Relaxed crystal structures

CsRb2CuO2 (I4/mmm), relaxed in HSE06:
{"group": "I4/mmm", "cell": {"a": 5.029, "c": 12.236}, "sites": [["Cs", "2a", 0, 0, 0], ["Rb", "4d", 0, 0.5, 0.25], ["Cu", "2b", 0, 0, 0.5], ["O", "4e", 0, 0, 0.3537]]}

LiCuO (I4/mmm), relaxed in HSE06:
{"group": "I4/mmm", "cell": {"a": 8.472, "c": 3.819}, "sites": [["Li", "8j", 0.1457, 0.5, 0], ["Cu", "8h", 0.1572, 0.1572, 0], ["O", "8i", 0.3081, 0, 0]]}

CsCuTe (P63/mmc), relaxed in HSE06:
{"group": "P6_3/mmc", "cell": {"a": 4.534, "c": 11.543}, "sites": [["Cs", "2a", 0, 0, 0], ["Cu", "2d", "1/3", "2/3", 0.75], ["Te", "2c", "1/3", "2/3", 0.25]]}

LiCuTe (P4/nmm), relaxed in HSE06:
{"group": "P4/nmm", "origin": 2, "cell": {"a": 4.203, "c": 6.557}, "sites": [["Li", "2c", 0.25, 0.25, 0.6918], ["Cu", "2a", 0.75, 0.25, 0], ["Te", "2c", 0.25, 0.25, 0.2547]]}

NaLiCu2Te2 (P4mm), relaxed in HSE06:
{"group": "P4mm", "cell": {"a": 4.297, "c": 7.004}, "sites": [["Cu", "2c", 0.5, 0, 0], ["Te", "1a", 0, 0, 0.2323], ["Te", "1b", 0.5, 0.5, 0.7664], ["Na", "1a", 0, 0, 0.6675], ["Li", "1b", 0.5, 0.5, 0.285]]}

NaLiCu2Te2 (P4/nmm), relaxed in HSE06:
{"group": "P4/nmm", "origin": 2, "cell": {"a": 4.307, "c": 13.657}, "sites": [["Cu", "4f", 0.75, 0.25, 0.2327], ["Te", "2c", 0.25, 0.25, 0.1162], ["Te", "2c", 0.25, 0.25, 0.6462], ["Li", "2c", 0.25, 0.25, 0.9087], ["Na", "2c", 0.25, 0.25, 0.4095]]}
